Relaxed structures: P-4m2 Si3Ge(110) [diamond structure (100)] on P42/ncm AuI(001)

5 cells of Si3Ge(110) on 8 of AuI(001), with [2-21] along [110]; the film is strained by −1.1% and −1.6% in the plane and +1.2% along its normal. The learned potential PET-MAD placed the film on the substrate, for up to three pairs of terminations. DFT then relaxed up to 6 Å on each side of the interface, with the rest of the substrate held and the rest of the film rigid, and the same atoms of each slab alone.

The interface (Au48Ge45H20I48Si135), relaxed in r2SCAN+rVV10:
296
Lattice="8.5554 8.5554 0 -8.5554 8.5554 0 0 0 60.48" pbc="T T F"
I 0 2.143 7.121
I -4.277 6.42 7.121
I 0 6.42 7.121
I 4.278 6.42 7.121
I -4.277 10.698 7.121
I 0 10.698 7.121
I 4.278 10.698 7.121
I 0 14.976 7.121
Au 1.066 1.072 9.285
Au -1.066 3.21 9.287
Au -3.212 5.349 9.285
Au 1.066 5.349 9.285
Au 5.344 5.349 9.285
Au -5.343 7.488 9.287
Au -1.066 7.488 9.287
Au 3.212 7.488 9.287
Au -3.211 9.627 9.285
Au 1.066 9.627 9.285
Au 5.344 9.627 9.285
Au -5.343 11.765 9.287
Au -1.066 11.765 9.287
Au 3.212 11.765 9.287
Au 1.066 13.905 9.285
Au -1.066 16.043 9.287
I -2.139 4.278 11.447
I 2.139 4.278 11.447
I -6.417 8.555 11.447
I -2.139 8.555 11.447
I 2.139 8.555 11.447
I 6.417 8.555 11.447
I -2.139 12.833 11.447
I 2.139 12.833 11.447
I 0 2.139 14.154
I -4.278 6.416 14.154
I 0 6.417 14.154
I 4.278 6.417 14.154
I -4.278 10.694 14.154
I 0 10.694 14.154
I 4.278 10.694 14.154
I 0 14.972 14.154
Au -1.069 1.069 16.3
Au -3.208 3.208 16.3
Au 1.069 3.208 16.3
Au -5.347 5.347 16.3
Au -1.069 5.347 16.3
Au 3.208 5.347 16.3
Au -7.486 7.486 16.3
Au -3.208 7.486 16.3
Au 1.069 7.486 16.3
Au 5.347 7.486 16.3
Au -5.347 9.625 16.3
Au -1.069 9.625 16.3
Au 3.208 9.625 16.3
Au -3.208 11.764 16.3
Au 1.069 11.764 16.3
Au -1.069 13.902 16.3
I -2.139 4.278 18.446
I 2.139 4.278 18.446
I -6.417 8.555 18.446
I -2.139 8.555 18.446
I 2.139 8.555 18.446
I 6.417 8.555 18.446
I -2.139 12.833 18.446
I 2.139 12.833 18.446
I 4.303 6.463 21.015
I 0.026 10.659 21.096
I 4.328 10.695 21.147
I 0.041 2.072 21.163
I -4.286 6.436 21.175
I -4.36 10.766 21.2
I 0.017 14.937 21.249
I 0.092 6.262 21.392
Au -3.2 13.897 23.149
Au 3.25 7.401 23.238
Au -1.076 11.756 23.207
Au -0.965 3.149 23.338
Au -3.226 5.358 23.326
Au -5.381 7.469 23.334
Au -1.13 7.524 23.325
Au -7.456 9.575 23.339
Au -3.245 9.63 23.284
Au 1.059 9.567 23.257
Au 5.363 9.615 23.315
Au 3.235 11.703 23.308
Au 1.109 13.824 23.366
Au -1.076 16.026 23.372
Au 1.265 5.222 23.532
Au -5.297 11.788 23.471
I -2.27 12.747 25.328
I -2.057 4.299 25.415
I 2.127 8.418 25.368
I -6.392 8.546 25.515
I 6.363 8.546 25.494
I -2.158 8.654 25.476
I 2.163 12.682 25.491
I 2.135 4.033 25.818
Si 3.454 5.883 27.51
Si 0.008 14.695 27.808
Si -4.2 5.514 28.258
Si -0.982 12.618 28.291
Si -3.19 7.631 28.375
Ge -0.532 2.847 28.613
Ge 2.905 9.71 28.622
Si -4.847 9.232 28.808
Ge -3.424 12.874 28.834
Ge -0.889 7.366 28.988
Si 0.499 10.913 29.013
Si 1.516 6.1 29.057
Ge 2.056 14.446 29.062
Si -2.822 3.883 29.163
Si 7.35 7.419 29.255
Si -0.788 0.965 30.212
Si 0.719 4.229 30.232
Si -4.167 11.024 30.189
Si -2.51 5.986 30.348
Si -5.883 7.794 30.349
Si 2.566 7.849 30.258
Si -0.73 9.392 30.321
Si 4.209 11.009 30.271
Si 5.921 5.993 30.376
Si 0.985 12.773 30.413
Ge 2.586 3.374 31.551
Si -2.498 10.242 31.647
Si 4.213 6.882 31.69
Si -7.664 8.613 31.657
Ge 5.964 10.14 31.671
Ge -0.805 13.691 31.727
Si -0.807 5.076 31.79
Ge -4.234 6.846 31.786
Ge 0.907 8.548 31.804
Si 2.683 11.95 31.789
Si 3.419 5.109 33.024
Si -1.727 3.356 33.073
Si -5.066 5.101 33.141
Si 0.039 6.795 33.129
Si 5.158 8.472 33.118
Si -3.358 8.595 33.101
Si -6.779 10.258 33.07
Si 1.766 10.283 33.138
Si -1.652 11.916 33.08
Si 0.051 15.454 33.07
Ge 0.044 2.548 34.484
Si -3.378 4.259 34.474
Si 1.755 5.97 34.474
Ge -1.667 7.681 34.484
Si 6.888 7.681 34.474
Si -5.089 9.393 34.474
Ge 3.466 9.392 34.484
Si 0.044 11.104 34.474
Ge -3.378 12.814 34.484
Ge 1.755 14.525 34.484
Si 0.894 4.298 35.864
Si -2.517 5.932 35.864
Si 2.617 7.643 35.864
Si -5.95 7.72 35.864
Si -0.817 9.431 35.864
Si 7.75 9.354 35.864
Si -4.228 11.065 35.864
Si 4.316 11.142 35.864
Si 0.905 12.776 35.864
Si -2.528 14.564 35.864
Si -0.811 5.115 37.243
Si 4.322 6.826 37.243
Si -7.656 8.537 37.243
Si -2.522 10.248 37.243
Si 2.611 11.959 37.243
Ge 2.611 3.403 37.254
Ge -4.234 6.826 37.254
Ge 0.899 8.537 37.254
Ge 6.033 10.248 37.254
Ge -0.812 13.67 37.254
Si -1.673 3.442 38.633
Si 3.461 5.153 38.633
Si 0.05 6.787 38.633
Si 5.183 8.499 38.633
Si -3.384 8.575 38.633
Si -6.794 10.21 38.633
Si 1.75 10.287 38.633
Si -1.661 11.921 38.633
Si 3.472 13.632 38.633
Si 0.038 15.42 38.633
Ge 0.044 2.548 40.023
Si -3.378 4.259 40.012
Si 1.755 5.97 40.012
Ge -1.667 7.681 40.023
Si 6.888 7.681 40.012
Si -5.089 9.393 40.012
Ge 3.466 9.392 40.023
Si 0.044 11.104 40.012
Ge -3.378 12.814 40.023
Ge 1.755 14.525 40.023
Si 0.894 4.298 41.402
Si -2.517 5.932 41.402
Si 2.617 7.643 41.402
Si -5.95 7.72 41.402
Si -0.817 9.431 41.402
Si 7.75 9.354 41.402
Si -4.228 11.065 41.402
Si 4.316 11.142 41.402
Si 0.905 12.776 41.402
Si -2.528 14.564 41.402
Ge 2.611 3.403 42.792
Si -0.811 5.115 42.781
Ge -4.234 6.826 42.792
Si 4.322 6.826 42.781
Si -7.656 8.537 42.781
Ge 0.899 8.537 42.792
Si -2.522 10.248 42.781
Ge 6.033 10.248 42.792
Si 2.611 11.959 42.781
Ge -0.812 13.67 42.792
Si -1.673 3.442 44.171
Si 3.461 5.153 44.171
Si 0.05 6.787 44.171
Si 5.183 8.499 44.171
Si -3.384 8.575 44.171
Si -6.794 10.21 44.171
Si 1.75 10.287 44.171
Si -1.661 11.921 44.171
Si 3.472 13.632 44.171
Si 0.038 15.42 44.171
Ge 0.044 2.548 45.561
Si -3.378 4.259 45.55
Si 1.755 5.97 45.55
Ge -1.667 7.681 45.561
Si 6.888 7.681 45.55
Si -5.089 9.393 45.55
Ge 3.466 9.392 45.561
Si 0.044 11.104 45.55
Ge -3.378 12.814 45.561
Ge 1.755 14.525 45.561
Si 0.898 4.293 46.933
Si -2.523 5.938 46.944
Si 2.61 7.649 46.944
Si -5.947 7.715 46.933
Si -0.813 9.426 46.933
Si 7.743 9.36 46.944
Si -4.234 11.071 46.944
Si 4.32 11.137 46.933
Si 0.899 12.782 46.944
Si -2.524 14.559 46.933
Ge 2.602 3.411 48.334
Si -0.804 5.115 48.308
Ge -4.243 6.833 48.334
Si 4.329 6.827 48.308
Si -7.648 8.538 48.308
Ge 0.89 8.544 48.334
Si -2.515 10.249 48.308
Ge 6.024 10.255 48.334
Si 2.618 11.96 48.308
Ge -0.821 13.677 48.334
Si -1.651 3.44 49.705
Si 3.482 5.151 49.705
Si 0.027 6.798 49.707
Si 5.16 8.509 49.707
Si -3.363 8.573 49.705
Si -6.817 10.22 49.707
Si 1.771 10.284 49.705
Si -1.684 11.931 49.707
Si 3.449 13.642 49.707
Si 0.06 15.418 49.705
Si -3.354 4.31 51.035
Si 1.779 6.021 51.035
Si 6.912 7.732 51.035
Si -5.065 9.444 51.035
Si 0.068 11.155 51.035
Ge -0.002 2.469 51.096
Ge -1.713 7.603 51.096
Ge 3.42 9.314 51.096
Ge -3.424 12.736 51.096
Ge 1.709 14.447 51.096
H 1.298 4.953 51.939
H 6.431 6.664 51.939
H -5.546 8.376 51.939
H -0.413 10.087 51.939
H 4.72 11.798 51.939
H 0.558 3.492 52.074
H -6.286 6.914 52.074
H -1.153 8.625 52.074
H 3.981 10.336 52.074
H -2.864 13.758 52.074
Si -2.584 5.933 52.473
Si 2.55 7.644 52.473
Si 7.683 9.355 52.473
Si -4.295 11.066 52.473
Si 0.838 12.777 52.473
H -3.676 6.483 53.322
H 1.457 8.194 53.322
H 6.591 9.905 53.322
H -5.387 11.616 53.322
H -0.254 13.327 53.322
H 0.2 0.268 53.358
H -1.511 5.401 53.358
H 3.622 7.112 53.358
H -3.222 10.535 53.358
H 1.911 12.246 53.358

The strained slab of P-4m2 Si3Ge(110) [diamond structure (100)] alone (Ge45H20Si135), relaxed in r2SCAN+rVV10:
200
Lattice="8.5554 8.5554 0 -8.5554 8.5554 0 0 0 40.32" pbc="T T F"
Si -0.014 14.677 7.223
Si 3.083 7.39 7.631
Si -4.219 5.535 7.784
Si -3.303 7.672 7.829
Si -0.98 12.633 7.863
Ge -0.498 2.826 8.055
Ge -3.338 12.83 8.178
Si -4.885 9.259 8.354
Ge 2.692 9.682 8.363
Si 1.141 6.391 8.535
Ge 2.019 14.436 8.513
Si -2.797 3.896 8.57
Ge -1.082 7.494 8.617
Si 0.46 10.925 8.572
Si 7.374 7.392 8.732
Si 0.73 4.293 9.618
Si -0.763 0.948 9.683
Si 4.259 11.023 9.732
Si -4.121 11.079 9.667
Si 5.927 5.945 9.781
Si -5.915 7.771 9.84
Si -2.572 5.967 9.868
Si -0.789 9.47 9.916
Si 1.004 12.788 9.932
Si 2.584 7.72 9.968
Ge 2.591 3.414 10.993
Ge 5.991 10.112 11.142
Si -0.8 5.069 11.243
Si -7.666 8.621 11.162
Si -2.554 10.289 11.212
Ge -0.801 13.729 11.21
Si 4.31 6.798 11.262
Ge -4.264 6.854 11.291
Si 2.705 11.935 11.271
Ge 0.846 8.573 11.35
Si -6.758 10.278 12.545
Si -1.711 3.348 12.556
Si -5.051 5.09 12.641
Si 3.432 5.071 12.553
Si 0.039 6.761 12.633
Si 5.186 8.469 12.626
Si -3.352 8.584 12.617
Si 1.79 10.289 12.648
Si -1.631 11.951 12.59
Si 0.068 15.459 12.58
Ge 0.059 2.543 13.99
Si -3.363 4.254 13.98
Si 1.771 5.965 13.98
Ge -1.652 7.676 13.99
Si 6.904 7.676 13.98
Si -5.074 9.387 13.98
Ge 3.481 9.387 13.99
Si 0.06 11.098 13.98
Ge -3.363 12.809 13.99
Ge 1.77 14.52 13.99
Si -0.79 0.793 15.37
Si 0.909 4.293 15.37
Si -2.501 5.927 15.37
Si 2.632 7.638 15.37
Si -5.935 7.715 15.37
Si -0.802 9.426 15.37
Si -4.212 11.06 15.37
Si 4.332 11.137 15.37
Si 0.921 12.771 15.37
Si -2.513 14.559 15.37
Si -0.796 5.11 16.749
Si 4.337 6.821 16.749
Si -7.64 8.532 16.749
Si -2.507 10.243 16.749
Si 2.626 11.954 16.749
Ge 2.626 3.398 16.759
Ge -4.218 6.82 16.759
Ge 0.915 8.531 16.759
Ge 6.048 10.243 16.759
Ge -0.796 13.665 16.759
Si -1.657 3.437 18.139
Si -5.068 5.071 18.139
Si 3.476 5.148 18.139
Si 0.065 6.782 18.139
Si 5.199 8.493 18.139
Si -3.368 8.57 18.139
Si -6.779 10.204 18.139
Si 1.765 10.281 18.139
Si -1.646 11.915 18.139
Si 0.054 15.415 18.139
Ge 0.059 2.543 19.529
Si -3.363 4.254 19.518
Si 1.771 5.965 19.518
Ge -1.652 7.676 19.529
Si 6.904 7.676 19.518
Si -5.074 9.387 19.518
Ge 3.481 9.387 19.529
Si 0.06 11.098 19.518
Ge -3.363 12.809 19.529
Ge 1.77 14.52 19.529
Si -0.79 0.793 20.908
Si 0.909 4.293 20.908
Si -2.501 5.927 20.908
Si 2.632 7.638 20.908
Si -5.935 7.715 20.908
Si -0.802 9.426 20.908
Si -4.212 11.06 20.908
Si 4.332 11.137 20.908
Si 0.921 12.771 20.908
Si -2.513 14.559 20.908
Ge 2.626 3.398 22.298
Si -0.796 5.11 22.287
Ge -4.218 6.82 22.298
Si 4.337 6.821 22.287
Si -7.64 8.532 22.287
Ge 0.915 8.531 22.298
Si -2.507 10.243 22.287
Ge 6.048 10.243 22.298
Si 2.626 11.954 22.287
Ge -0.796 13.665 22.298
Si -1.657 3.437 23.677
Si -5.068 5.071 23.677
Si 3.476 5.148 23.677
Si 0.065 6.782 23.677
Si 5.199 8.493 23.677
Si -3.368 8.57 23.677
Si -6.779 10.204 23.677
Si 1.765 10.281 23.677
Si -1.646 11.915 23.677
Si 0.054 15.415 23.677
Ge 0.059 2.543 25.067
Si -3.363 4.254 25.056
Si 1.771 5.965 25.056
Ge -1.652 7.676 25.067
Si 6.904 7.676 25.056
Si -5.074 9.387 25.056
Ge 3.481 9.387 25.067
Si 0.06 11.098 25.056
Ge -3.363 12.809 25.067
Ge 1.77 14.52 25.067
Si -0.797 0.799 26.45
Si 0.913 4.287 26.439
Si -2.508 5.933 26.45
Si 2.626 7.644 26.45
Si -5.931 7.71 26.439
Si -0.798 9.421 26.439
Si -4.219 11.066 26.45
Si 4.335 11.132 26.439
Si 0.914 12.777 26.45
Si -2.509 14.554 26.439
Ge 2.617 3.405 27.839
Si -0.789 5.11 27.814
Ge -4.227 6.828 27.839
Si 4.345 6.821 27.814
Si -7.633 8.532 27.814
Ge 0.906 8.539 27.839
Si -2.5 10.243 27.814
Ge 6.039 10.25 27.839
Si 2.634 11.954 27.814
Ge -0.805 13.672 27.839
Si -1.636 3.435 29.211
Si 3.497 5.146 29.211
Si 0.042 6.793 29.213
Si 5.176 8.504 29.213
Si -3.347 8.568 29.211
Si -6.802 10.215 29.213
Si 1.786 10.279 29.211
Si -1.669 11.926 29.213
Si 3.465 13.637 29.213
Si 0.075 15.412 29.211
Si -3.339 4.305 30.541
Si 1.794 6.016 30.541
Si 6.928 7.727 30.541
Si -5.05 9.438 30.541
Si 0.083 11.149 30.541
Ge 0.013 2.464 30.602
Ge -1.698 7.597 30.602
Ge 3.435 9.308 30.602
Ge -3.409 12.731 30.602
Ge 1.724 14.442 30.602
H 1.314 4.948 31.445
H 6.447 6.659 31.445
H -5.531 8.37 31.445
H -0.397 10.081 31.445
H 4.736 11.793 31.445
H 0.574 3.487 31.58
H -6.27 6.909 31.58
H -1.137 8.62 31.58
H 3.996 10.331 31.58
H -2.848 13.753 31.58
Si -2.568 5.928 31.979
Si 2.565 7.639 31.979
Si 7.698 9.35 31.979
Si -4.279 11.061 31.979
Si 0.854 12.772 31.979
H -3.66 6.478 32.828
H 1.473 8.189 32.828
H 6.606 9.9 32.828
H -5.372 11.611 32.828
H -0.238 13.322 32.828
H 0.216 0.263 32.863
H -1.496 5.396 32.863
H 3.638 7.107 32.863
H -3.207 10.53 32.863
H 1.927 12.241 32.863
